Relaxed point defects in BiTiNbO6 (P1)

Each is one defect in a periodic cell, named by the atoms that it adds and removes. Nearby atoms may have rearranged, and its site needn't be the most stable one. Unless it was free, the lattice is the bulk crystal's, which may come from another functional.

Bi in place of one O atom (Bi11Nb10O59Ti10, charge -1), loosely relaxed in r2SCAN:
90
Lattice="7.8906 2.5081 6.64 1.6886 -9.3767 -6.6454 8.9621 4.3693 -6.6834" pbc="T T T"
O 10.782 -3.62 -11.31
Bi 9.031 -3.895 -10.025
O 7.776 -6.428 -9.553
O 10.258 -5.61 -8.818
Ti 10.402 -0.721 -8.579
O 9.74 -2.43 -8.539
O 14.94 -2.484 -8.322
O 7.298 -4.013 -8.166
O 12.638 -4.024 -8.222
Nb 6.642 -5.759 -8.057
O 12.011 -0.946 -7.75
O 9.291 -0.084 -7.055
O 14.54 -0.092 -6.995
Bi 8.193 -2.506 -6.651
Bi 13.268 -2.465 -6.662
Bi 8.974 4.347 -6.627
O 12.658 1.483 -6.213
O 6.291 -5.584 -6.118
O 7.279 1.066 -6.059
O 3.502 -4.659 -5.658
O 9.771 2.402 -5.55
O 8.829 -4.405 -5.487
Bi 5.527 -2.19 -5.461
O 16.663 -3.049 -5.405
O 11.294 -2.938 -5.448
Ti 8.015 -6.341 -5.15
Ti 2.639 -6.4 -5.115
Ti 9.049 0.45 -5.112
Ti 14.261 0.577 -5.124
Nb 10.601 -4.55 -4.791
Nb 6.287 2.213 -4.765
Nb 11.536 2.372 -4.828
Nb 5.186 -4.823 -4.716
O 8.671 -1.224 -4.611
O 13.463 -0.997 -4.6
O 10.765 0.434 -4.396
O 15.918 0.403 -4.351
O 4.26 -6.665 -4.264
O 5.271 0.509 -4.071
O 1.73 -5.344 -3.781
O 12.289 -5.314 -3.772
O 13.269 1.613 -3.819
O 6.954 -5.532 -3.728
O 7.915 1.234 -3.636
Bi 11.634 -1.335 -3.374
Bi 12.755 5.461 -3.304
Bi 6.82 -1.183 -3.079
O 10.352 -4.019 -2.889
O 11.35 2.924 -2.924
O 16.649 2.909 -2.926
O 4.994 -4.329 -2.796
O 7.501 -3.227 -2.152
O 2.311 -3.114 -2.152
O 12.805 -3.08 -2.139
O 13.816 3.765 -2.082
Ti 11.988 -5.08 -1.889
Ti 12.997 1.806 -1.931
Ti 6.674 -5.159 -1.845
O 4.867 -1.69 -1.798
O 12.147 0.144 -1.847
Ti 7.705 1.89 -1.797
O 9.787 -1.602 -1.57
O 16.164 5.265 -1.478
Nb 9.228 -3.401 -1.381
Nb 4.023 -3.33 -1.424
O 14.708 1.519 -1.383
Nb 15.544 3.491 -1.369
Nb 10.288 3.585 -1.394
O 6.899 0.336 -1.245
O 8.345 -5.384 -1.138
O 4.073 1.611 -1.146
O 9.385 1.591 -1.136
O 10.819 -4.494 -0.382
O 11.865 2.535 -0.427
O 6.634 2.729 -0.379
Bi 5.123 -0.025 0.018
Bi 10.548 -0.029 -0.033
O 8.845 -3.149 0.519
O 9.914 3.806 0.511
O 12.506 4.905 1.017
O 6.199 -1.9 1.066
O 8.652 -0.426 1.278
O 3.046 -0.265 1.339
Ti 11.619 3.027 1.557
Nb 7.905 -2.033 1.865
O 5.576 1.352 1.851
O 10.689 1.511 2.017
O 7.983 2.883 2.287
Bi 8.987 1.155 3.328
O 9.62 2.581 4.885

Bi in place of one O atom (Bi11Nb10O59Ti10, charge -3), loosely relaxed in r2SCAN:
90
Lattice="7.8906 2.5081 6.64 1.6886 -9.3767 -6.6454 8.9621 4.3693 -6.6834" pbc="T T T"
O 11.014 -3.49 -11.195
Bi 9.169 -3.847 -10.01
Bi 14.351 -3.782 -10.001
O 7.793 -6.516 -9.574
O 10.249 -5.65 -8.766
O 14.482 -2.14 -8.597
Ti 10.416 -0.645 -8.576
O 9.688 -2.395 -8.461
O 12.578 -4.094 -8.168
O 7.371 -4.041 -8.223
Nb 6.697 -5.798 -8.087
O 12.047 -0.931 -7.829
O 14.48 -0.018 -6.95
O 9.304 -0.208 -6.945
Bi 8.099 -2.477 -6.702
Bi 13.219 -2.465 -6.656
O 6.327 -5.629 -6.228
O 7.319 1.12 -6.076
O 12.533 1.178 -6.018
O 3.582 -4.506 -5.776
O 8.873 -4.443 -5.663
O 6.112 -2.87 -5.521
O 11.274 -2.924 -5.48
O 9.873 2.317 -5.436
O 16.847 -2.993 -5.32
Ti 7.994 -6.307 -5.185
Ti 2.784 -6.19 -5.143
Ti 9.033 0.44 -5.079
Ti 14.229 0.445 -5.068
Nb 5.351 -4.443 -4.864
Nb 10.577 -4.567 -4.801
Nb 6.374 2.324 -4.842
Nb 11.631 2.237 -4.725
O 13.546 -1.14 -4.568
O 8.277 -1.144 -4.518
O 4.445 -6.44 -4.427
O 15.957 0.333 -4.365
O 5.385 0.426 -4.301
O 10.663 0.306 -4.223
O 6.942 -5.237 -3.911
O 1.791 -5.297 -3.777
O 12.339 -5.291 -3.797
O 8.009 1.421 -3.729
O 13.321 1.483 -3.682
Bi 6.398 -1.302 -3.336
O 4.691 -3.629 -3.204
Bi 11.559 -1.481 -3.245
O 10.36 -3.94 -2.974
O 16.587 2.723 -2.934
O 11.402 2.827 -2.818
Ti 6.17 -4.707 -2.127
O 7.377 -3.091 -2.122
O 12.855 -3.126 -2.144
O 13.889 3.87 -2.076
O 2.165 -3.139 -2.043
Ti 12.061 -5.068 -1.918
Ti 7.708 1.786 -1.909
O 1.866 0.063 -1.783
Ti 12.952 1.717 -1.821
Bi 8.315 -6.306 -1.695
O 12.212 0.034 -1.717
O 6.931 0.082 -1.695
O 9.933 -1.66 -1.597
Nb 9.075 -3.611 -1.391
O 4.66 -1.541 -1.395
Nb 15.57 3.448 -1.367
Nb 10.271 3.516 -1.357
O 16.626 4.939 -1.395
Nb 4.022 -3.326 -1.324
O 4.131 1.531 -1.201
O 9.35 1.519 -1.195
O 14.632 1.482 -1.163
O 10.947 -4.484 -0.372
O 6.61 2.446 -0.39
O 11.901 2.428 -0.334
Bi 10.468 -0.173 -0.102
Bi 5.34 0.014 0.009
Bi 0.633 0.114 0.363
O 8.879 -3.189 0.527
O 9.946 3.715 0.543
O 12.568 4.991 0.994
O 6.142 -1.949 1.109
O 8.572 -0.476 1.235
O 3.321 -0.486 1.303
Ti 11.606 2.987 1.564
Nb 7.869 -2.125 1.842
O 5.524 1.519 2.071
O 10.929 1.433 2.156
O 7.98 2.928 2.273
Bi 9.097 1.064 3.415

Bi in place of one O atom (Bi11Nb10O59Ti10, charge +2, atomic moments summing to 0.8 μB), loosely relaxed in r2SCAN:
90
Lattice="7.8906 2.5081 6.64 1.6886 -9.3767 -6.6454 8.9621 4.3693 -6.6834" pbc="T T T"
O 10.785 -3.637 -11.259
Bi 8.932 -3.915 -9.991
O 7.712 -6.514 -9.548
O 10.175 -5.565 -8.794
O 9.688 -2.43 -8.55
Ti 10.42 -0.718 -8.59
O 14.932 -2.439 -8.411
O 12.599 -3.995 -8.207
O 7.371 -4.089 -8.149
Nb 6.637 -5.823 -8.001
O 12.051 -0.976 -7.84
O 9.287 -0.121 -7.049
O 14.547 -0.11 -6.991
Bi 8.341 -2.575 -6.655
Bi 13.279 -2.47 -6.675
Bi 8.964 4.283 -6.676
O 6.348 -5.566 -6.058
O 7.318 1.17 -6.097
O 12.593 1.247 -6.145
Bi 5.375 -2.273 -5.873
O 8.895 -4.465 -5.557
O 9.824 2.381 -5.603
O 3.998 -4.09 -5.539
O 16.604 -3.025 -5.454
O 11.272 -2.914 -5.459
Ti 2.499 -6.479 -5.109
Ti 8.066 -6.355 -5.099
Ti 9.003 0.472 -5.09
Ti 14.266 0.519 -5.11
Nb 10.65 -4.545 -4.79
Nb 6.275 2.253 -4.8
Nb 11.557 2.324 -4.843
O 8.359 -1.167 -4.617
Nb 5.261 -5.052 -4.52
O 13.566 -1.065 -4.543
O 5.364 0.306 -4.369
O 15.971 0.405 -4.395
O 4.253 -6.639 -4.339
O 10.685 0.391 -4.336
O 1.787 -5.294 -3.805
O 12.322 -5.333 -3.757
O 13.262 1.542 -3.79
O 7.095 -5.361 -3.689
O 7.947 1.397 -3.723
Bi 11.702 -1.325 -3.326
Bi 12.799 5.356 -3.255
Bi 6.605 -1.302 -3.118
O 11.333 2.976 -2.963
O 10.364 -4.026 -2.884
O 16.632 2.827 -2.908
O 5.09 -4.105 -2.816
O 13.863 3.724 -2.162
O 7.513 -3.176 -2.053
O 2.285 -3.127 -2.108
O 12.81 -3.092 -2.05
Ti 11.986 -5.091 -1.87
Ti 7.657 1.876 -1.888
Ti 12.935 1.853 -1.949
Ti 6.725 -5.109 -1.764
O 12.147 0.154 -1.785
O 4.73 -1.593 -1.555
O 9.823 -1.574 -1.635
O 7.001 0.177 -1.537
O 16.161 5.251 -1.511
Nb 9.272 -3.362 -1.401
Nb 3.986 -3.318 -1.363
Nb 15.574 3.474 -1.357
Nb 10.233 3.634 -1.433
O 9.346 1.651 -1.214
O 8.376 -5.34 -1.064
O 14.543 1.524 -1.088
O 4.056 1.561 -1.119
O 11.838 2.588 -0.461
O 10.855 -4.405 -0.339
O 6.565 2.483 -0.339
Bi 10.283 0.056 -0.09
Bi 5.283 0.049 0.046
O 8.95 -3.02 0.528
O 9.907 3.8 0.494
O 6.139 -1.931 1.081
O 12.453 4.92 1.057
O 3.288 -0.418 1.23
O 8.461 -0.352 1.274
Ti 11.582 3.043 1.508
Nb 7.846 -2.031 1.868
O 10.716 1.48 1.98
O 5.572 1.442 2.084
O 8.036 2.88 2.3
Bi 9.012 1.158 3.32
O 9.553 2.609 4.905

Bi in place of one O atom (Bi11Nb10O59Ti10, charge +4, atomic moments summing to 0.8 μB), loosely relaxed in r2SCAN:
90
Lattice="7.8906 2.5081 6.64 1.6886 -9.3767 -6.6454 8.9621 4.3693 -6.6834" pbc="T T T"
O 10.772 -3.667 -11.315
Bi 8.92 -3.942 -10.023
O 7.732 -6.54 -9.525
O 10.19 -5.607 -8.838
Ti 10.408 -0.769 -8.561
O 9.687 -2.499 -8.467
O 14.933 -2.418 -8.415
O 12.583 -3.967 -8.326
O 7.273 -4.076 -8.213
Nb 6.599 -5.847 -8.033
O 12.064 -0.98 -7.845
O 14.526 -0.104 -7.061
O 9.263 -0.161 -7.022
Bi 13.37 -2.444 -6.759
Bi 8.267 -2.598 -6.718
O 6.344 -5.472 -6.1
O 12.609 1.217 -6.144
O 7.341 1.252 -6.135
Bi 5.24 -1.913 -5.962
O 8.934 -4.44 -5.583
O 4.05 -3.859 -5.551
O 9.83 2.367 -5.598
O 14.102 -4.413 -5.482
O 16.529 -2.998 -5.409
Ti 14.307 0.467 -5.171
Ti 2.463 -6.481 -5.108
Ti 8.048 -6.341 -5.129
Ti 8.968 0.408 -5.089
O 11.263 -2.786 -4.948
Nb 6.282 2.249 -4.775
Nb 11.537 2.236 -4.845
Nb 10.622 -4.539 -4.715
O 13.749 -1.191 -4.702
Nb 5.215 -4.97 -4.599
O 8.235 -1.19 -4.64
O 16.033 0.364 -4.487
O 4.233 -6.555 -4.37
O 5.338 0.278 -4.43
O 10.642 0.319 -4.336
O 1.747 -5.356 -3.775
O 7.056 -5.321 -3.733
O 13.156 1.241 -3.699
O 7.912 1.353 -3.705
Bi 11.918 -1.274 -3.334
Bi 12.767 5.373 -3.308
Bi 6.64 -1.274 -2.995
O 11.35 2.931 -2.96
O 5.099 -4 -2.889
O 10.304 -4.312 -2.788
O 16.58 2.61 -2.833
O 13.915 3.7 -2.286
O 12.794 -3.197 -2.177
O 2.247 -3.166 -2.133
O 7.515 -3.117 -2.008
O 9.968 -1.692 -1.956
Ti 12.924 1.955 -1.977
Ti 7.691 1.892 -1.867
Ti 11.96 -5.16 -1.78
Ti 6.74 -5.063 -1.825
O 16.292 5.206 -1.693
O 4.684 -1.578 -1.545
O 1.713 0.052 -1.495
O 7.212 0.071 -1.468
Nb 9.311 -3.358 -1.415
Nb 3.962 -3.319 -1.395
Nb 15.607 3.491 -1.383
Nb 10.244 3.676 -1.447
O 12.112 0.297 -1.245
O 9.378 1.704 -1.138
O 8.346 -5.305 -1.049
O 14.491 1.549 -1.036
O 4.055 1.573 -1.041
O 11.952 2.81 -0.478
O 6.563 2.478 -0.371
O 10.858 -4.359 -0.308
Bi 10.028 -0.089 -0.135
Bi 16.798 6.748 -0.067
Bi 5.256 0.03 0.116
O 9.062 -2.763 0.487
O 9.936 3.995 0.478
O 6.112 -1.943 1.152
O 3.374 -0.498 1.313
O 10.87 1.343 1.543
Ti 11.576 3.164 1.456
O 8.357 -0.241 1.598
Nb 7.831 -2.03 1.925
O 5.491 1.485 2.007
O 7.999 2.837 2.267
O 10.526 3.741 2.938
Bi 9.237 1.262 3.26

Bi in place of one Ti atom (Bi11Nb10O60Ti9, charge +1), loosely relaxed in r2SCAN:
90
Lattice="7.8906 2.5081 6.64 1.6886 -9.3767 -6.6454 8.9621 4.3693 -6.6834" pbc="T T T"
O 10.93 -3.768 -11.161
Bi 9.03 -3.875 -9.942
O 7.736 -6.48 -9.556
O 10.206 -5.625 -8.74
Ti 10.372 -0.71 -8.485
O 9.622 -2.421 -8.41
O 14.962 -2.444 -8.382
O 12.618 -4.078 -8.183
O 7.312 -4.069 -8.148
Nb 6.644 -5.836 -8.025
O 12.034 -0.993 -7.838
O 9.246 -0.108 -7.004
O 14.533 -0.097 -7.024
Bi 8.028 -2.478 -6.67
Bi 13.281 -2.51 -6.673
O 6.343 -5.634 -6.098
O 7.318 1.223 -6.101
O 12.589 1.213 -6.116
O 3.674 -4.471 -5.569
O 8.871 -4.461 -5.599
O 9.857 2.412 -5.606
O 16.583 -2.955 -5.474
O 11.307 -2.939 -5.467
O 6.058 -2.889 -5.425
Bi 2.763 -6.36 -5.085
Ti 8.032 -6.382 -5.1
Ti 8.993 0.514 -5.064
Ti 14.267 0.494 -5.103
Nb 10.597 -4.556 -4.842
Nb 5.453 -4.504 -4.752
Nb 6.286 2.316 -4.811
Nb 11.582 2.321 -4.824
O 13.548 -1.097 -4.554
O 8.261 -1.075 -4.532
O 5.389 0.378 -4.354
O 15.96 0.378 -4.369
O 10.679 0.377 -4.334
O 4.585 -6.486 -4.201
O 12.307 -5.349 -3.79
O 13.284 1.504 -3.763
O 1.666 -5.277 -3.705
O 7.042 -5.344 -3.738
O 7.994 1.522 -3.749
Bi 11.701 -1.358 -3.335
Bi 6.409 -1.317 -3.315
Bi 12.793 5.455 -3.289
O 5.069 -3.98 -2.876
O 10.332 -3.994 -2.935
O 11.341 2.869 -2.92
O 16.593 2.886 -2.935
O 7.503 -3.12 -2.103
O 12.821 -3.129 -2.105
O 13.8 3.706 -2.053
O 2.233 -3.131 -2.036
Ti 12.012 -5.117 -1.944
Ti 7.688 1.797 -1.877
Ti 12.982 1.758 -1.89
Ti 6.686 -5.104 -1.832
O 6.932 0.104 -1.738
O 12.212 0.07 -1.749
O 16.167 5.282 -1.554
O 4.612 -1.563 -1.485
O 9.892 -1.573 -1.51
Nb 3.969 -3.326 -1.353
Nb 9.226 -3.33 -1.447
Nb 10.25 3.544 -1.413
Nb 15.534 3.509 -1.375
O 4.063 1.526 -1.169
O 9.349 1.526 -1.176
O 14.642 1.496 -1.182
O 8.347 -5.326 -1.146
O 10.856 -4.467 -0.453
O 6.57 2.414 -0.363
O 11.844 2.39 -0.38
Bi 16.836 6.824 -0.065
Bi 5.297 0.021 -0.009
Bi 10.57 0.038 -0.045
O 8.886 -3.138 0.527
O 9.923 3.733 0.509
O 12.459 4.918 1.034
O 6.135 -1.946 1.066
O 3.339 -0.435 1.239
O 8.585 -0.439 1.19
Ti 11.603 3.002 1.515
Nb 7.843 -2.02 1.852
O 5.63 1.412 2.117
O 10.853 1.424 2.073
O 8.024 2.872 2.29
Bi 9.024 1.141 3.313
O 9.552 2.582 4.872

Bi in place of one Ti atom (Bi11Nb10O60Ti9, charge -1), loosely relaxed in r2SCAN:
90
Lattice="7.8906 2.5081 6.64 1.6886 -9.3767 -6.6454 8.9621 4.3693 -6.6834" pbc="T T T"
O 10.806 -4.022 -11.079
Bi 8.989 -3.933 -9.954
O 7.705 -6.481 -9.556
O 10.163 -5.607 -8.684
Ti 10.352 -0.73 -8.517
O 9.623 -2.441 -8.446
O 15.041 -2.44 -8.328
O 12.627 -4.072 -8.192
O 7.238 -4.08 -8.059
Nb 6.617 -5.855 -7.996
O 12.04 -0.989 -7.866
O 9.245 -0.099 -7.008
O 14.525 -0.077 -7.029
Bi 13.295 -2.479 -6.688
Bi 8.027 -2.507 -6.642
Bi 8.915 4.315 -6.643
O 6.312 -5.683 -6.06
O 7.307 1.19 -6.079
O 12.574 1.217 -6.119
O 8.892 -4.493 -5.687
O 3.736 -4.31 -5.56
O 9.852 2.41 -5.608
O 16.544 -3.003 -5.521
O 11.317 -2.932 -5.548
O 6.226 -2.918 -5.314
Ti 8.036 -6.355 -5.068
Ti 8.988 0.52 -5.061
Ti 14.287 0.513 -5.121
Bi 2.799 -6.524 -5.014
Nb 10.606 -4.538 -4.885
Nb 6.256 2.279 -4.805
Nb 11.584 2.332 -4.825
Nb 5.393 -4.535 -4.734
O 13.562 -1.083 -4.57
O 8.286 -1.066 -4.495
O 5.377 0.356 -4.364
O 15.98 0.37 -4.416
O 10.677 0.385 -4.332
O 4.722 -6.353 -3.99
O 12.292 -5.337 -3.836
O 13.284 1.517 -3.766
O 7.17 -5.32 -3.7
O 1.611 -5.25 -3.697
O 7.99 1.539 -3.745
Bi 6.429 -1.382 -3.315
Bi 11.702 -1.361 -3.339
Bi 12.836 5.532 -3.262
O 10.301 -3.898 -3.063
O 5.115 -3.897 -2.859
O 11.325 2.858 -2.923
O 16.535 2.91 -2.94
O 2.229 -3.122 -2.052
O 7.537 -3.113 -2.135
O 12.819 -3.132 -2.13
Ti 11.984 -5.139 -1.972
O 13.777 3.7 -2.012
Ti 6.727 -5.071 -1.851
Ti 7.671 1.792 -1.867
Ti 12.985 1.757 -1.892
O 12.225 0.06 -1.759
O 6.93 0.095 -1.727
O 9.956 -1.554 -1.55
O 4.6 -1.551 -1.461
O 16.141 5.278 -1.525
Nb 3.959 -3.32 -1.359
Nb 9.273 -3.322 -1.435
Nb 15.529 3.5 -1.372
Nb 10.233 3.556 -1.434
O 4.035 1.518 -1.157
O 9.341 1.534 -1.207
O 14.631 1.476 -1.168
O 8.342 -5.292 -1.087
O 10.807 -4.486 -0.646
O 6.549 2.398 -0.365
O 11.839 2.373 -0.388
Bi 5.307 0.027 -0.011
Bi 10.57 0.025 -0.044
O 8.843 -3.036 0.451
O 9.937 3.711 0.482
O 12.44 4.907 1.026
O 6.123 -1.931 1.089
O 3.319 -0.421 1.234
O 8.577 -0.401 1.189
Ti 11.587 2.986 1.503
Nb 7.878 -2.025 1.825
O 5.674 1.413 2.144
O 10.837 1.417 2.083
O 8.051 2.885 2.274
Bi 8.996 1.128 3.306
O 9.574 2.544 4.839

Bi in place of one Nb atom (Bi11Nb9O60Ti10, charge -2), loosely relaxed in r2SCAN:
90
Lattice="7.8906 2.5081 6.64 1.6886 -9.3767 -6.6454 8.9621 4.3693 -6.6834" pbc="T T T"
O 10.792 -3.586 -11.331
Bi 9.092 -3.854 -9.995
O 7.754 -6.503 -9.567
O 10.232 -5.605 -8.759
Ti 10.387 -0.73 -8.566
O 9.701 -2.427 -8.473
O 14.875 -2.431 -8.388
O 12.606 -4.071 -8.15
O 7.304 -4.078 -8.102
Nb 6.683 -5.851 -8.007
O 12.023 -0.983 -7.794
O 9.281 -0.074 -7.032
O 14.55 -0.151 -6.89
Bi 13.278 -2.482 -6.665
Bi 1.713 -9.303 -6.618
Bi 7.982 -2.454 -6.623
O 6.41 -5.778 -6.113
O 7.316 1.199 -6.124
O 12.592 1.19 -6.053
O 9.88 2.415 -5.582
O 8.85 -4.451 -5.536
O 16.588 -2.963 -5.497
O 6.135 -2.525 -5.5
O 11.298 -2.956 -5.437
Ti 2.697 -6.313 -5.141
Ti 9.03 0.533 -5.102
Ti 14.276 0.483 -5.058
Ti 8.002 -6.389 -5.042
Bi 5.246 -4.449 -4.853
Nb 10.585 -4.571 -4.803
Nb 6.309 2.307 -4.822
Nb 11.601 2.33 -4.795
O 8.319 -1.058 -4.522
O 13.547 -1.104 -4.481
O 4.286 -6.609 -4.332
O 5.408 0.367 -4.35
O 10.693 0.375 -4.317
O 15.939 0.403 -4.275
O 1.709 -5.339 -3.772
O 8.018 1.53 -3.79
O 13.273 1.521 -3.725
O 7.128 -5.461 -3.649
Bi 6.436 -1.393 -3.425
Bi 11.696 -1.369 -3.298
Bi 12.711 5.51 -3.342
O 10.362 -4.003 -2.906
O 11.347 2.905 -2.906
O 16.639 2.893 -2.933
O 5.164 -3.995 -2.634
O 7.574 -3.173 -2.164
O 2.295 -3.145 -2.116
O 13.813 3.744 -2.083
O 12.821 -3.13 -2.044
Ti 6.687 -5.108 -1.86
Ti 12.001 -5.102 -1.891
Ti 7.697 1.772 -1.891
Ti 12.999 1.773 -1.858
O 6.964 0.089 -1.757
O 12.222 0.072 -1.732
O 9.833 -1.553 -1.562
O 16.196 5.3 -1.557
Nb 9.248 -3.349 -1.381
O 4.6 -1.557 -1.43
Nb 10.249 3.54 -1.385
Nb 15.554 3.548 -1.408
Nb 3.982 -3.335 -1.294
O 4.082 1.488 -1.197
O 9.37 1.54 -1.214
O 14.682 1.516 -1.24
O 8.349 -5.345 -1.105
O 10.822 -4.537 -0.391
O 6.634 2.389 -0.387
O 11.878 2.434 -0.367
Bi 10.54 -0.061 -0.034
Bi 5.356 0.015 -0.043
O 8.773 -3.172 0.501
O 9.921 3.723 0.534
O 11.175 -2.079 0.8
O 6.143 -1.954 1.103
O 12.469 4.917 1.053
O 3.36 -0.441 1.242
O 8.569 -0.434 1.188
Ti 11.611 3.001 1.541
Nb 7.884 -2.058 1.842
O 5.616 1.374 2.135
O 10.888 1.417 2.108
O 8.051 2.85 2.284
O 10.629 4.024 2.882
Bi 9.039 1.136 3.335
O 9.57 2.576 4.878

Bi in place of one Nb atom (Bi11Nb9O60Ti10, charge -1, atomic moments summing to 0.9 μB), relaxed in r2SCAN:
90
Lattice="7.8906 2.5081 6.64 1.6886 -9.3767 -6.6454 8.9621 4.3693 -6.6834" pbc="T T T"
O 10.864 -3.605 -11.275
Bi 9.088 -3.864 -9.979
O 7.756 -6.504 -9.564
O 10.224 -5.609 -8.752
Ti 10.378 -0.734 -8.552
O 9.664 -2.431 -8.441
O 14.898 -2.426 -8.4
O 12.609 -4.073 -8.156
O 7.307 -4.08 -8.131
Nb 6.669 -5.851 -8.027
O 12.018 -0.982 -7.798
O 9.268 -0.083 -7.03
O 14.55 -0.126 -6.946
Bi 13.275 -2.488 -6.668
Bi 1.715 -9.34 -6.637
Bi 7.984 -2.48 -6.637
O 6.386 -5.765 -6.123
O 7.318 1.214 -6.123
O 12.594 1.197 -6.073
O 3.363 -4.534 -5.763
O 8.864 -4.451 -5.564
O 9.874 2.413 -5.59
O 16.595 -2.956 -5.479
O 6.087 -2.649 -5.476
O 11.309 -2.949 -5.441
Ti 2.674 -6.36 -5.114
Ti 8.017 -6.388 -5.069
Ti 9.015 0.52 -5.101
Ti 14.281 0.493 -5.074
Nb 10.593 -4.562 -4.809
Bi 5.267 -4.519 -4.821
Nb 6.308 2.309 -4.821
Nb 11.595 2.324 -4.801
O 8.284 -1.069 -4.542
O 13.552 -1.096 -4.513
O 5.407 0.363 -4.354
O 4.324 -6.554 -4.321
O 10.684 0.372 -4.327
O 15.956 0.385 -4.316
O 1.708 -5.365 -3.754
O 8.014 1.52 -3.779
O 7.08 -5.397 -3.7
O 13.284 1.517 -3.738
Bi 6.426 -1.38 -3.378
Bi 11.703 -1.357 -3.31
Bi 12.717 5.511 -3.337
O 10.355 -3.999 -2.909
O 11.346 2.898 -2.91
O 16.631 2.88 -2.931
O 5.128 -3.992 -2.705
O 2.271 -3.143 -2.107
O 7.557 -3.149 -2.114
O 12.816 -3.128 -2.059
O 13.816 3.746 -2.096
Ti 11.996 -5.102 -1.889
Ti 7.696 1.775 -1.891
Ti 12.993 1.781 -1.867
Ti 6.687 -5.097 -1.846
O 6.954 0.09 -1.749
O 12.224 0.08 -1.74
O 9.872 -1.563 -1.535
O 16.199 5.298 -1.545
Nb 9.258 -3.346 -1.385
O 4.601 -1.561 -1.447
Nb 10.248 3.539 -1.389
Nb 15.55 3.541 -1.404
Nb 3.963 -3.332 -1.313
O 4.079 1.493 -1.202
O 9.362 1.541 -1.208
O 14.658 1.522 -1.2
O 8.352 -5.35 -1.129
O 10.833 -4.515 -0.377
O 6.617 2.397 -0.371
O 11.872 2.43 -0.369
Bi 5.338 0.011 -0.034
Bi 10.57 -0.025 -0.027
O 8.853 -3.163 0.525
O 9.919 3.726 0.532
O 6.164 -1.955 1.089
O 12.467 4.923 1.055
O 3.354 -0.444 1.239
O 8.594 -0.439 1.203
Ti 11.61 3.006 1.543
Nb 7.896 -2.055 1.848
O 5.616 1.396 2.137
O 10.881 1.422 2.104
O 8.035 2.866 2.299
O 10.621 4.024 2.884
Bi 9.036 1.14 3.326
O 9.56 2.578 4.886
